Relaxed point defects in ZrTa3C4 (Cmmm)

Each is one defect in a periodic cell, named by the atoms that it adds and removes. Nearby atoms may have rearranged, and its site needn't be the most stable one. Unless it was free, the lattice is the bulk crystal's, which may come from another functional.

One interstitial H atom (C8HTa6Zr2), relaxed in r2SCAN with the lattice free:
17
Lattice="-4.5146 -3.2381 3.1887 -9.0051 -6.4762 12.7892 -9.0292 0 6.3774" pbc="T T T"
Ta -6.748 -1.554 4.838
Ta -8.994 -3.248 6.373
C -6.799 -3.248 6.39
C -9.011 -4.811 7.987
Ta -11.263 -1.704 8.027
C -9.011 -1.684 7.987
C -11.255 -3.248 9.545
Zr -13.511 -3.248 9.598
Ta -9.038 -3.248 9.579
Ta -11.283 -4.715 11.093
H -10.772 -6.486 11.882
C -11.339 -6.486 12.862
Ta -15.797 -5.019 14.281
C -13.519 -8.04 14.382
C -13.519 -4.932 14.382
Zr -18.056 -6.486 15.98
C -15.736 -6.486 15.977
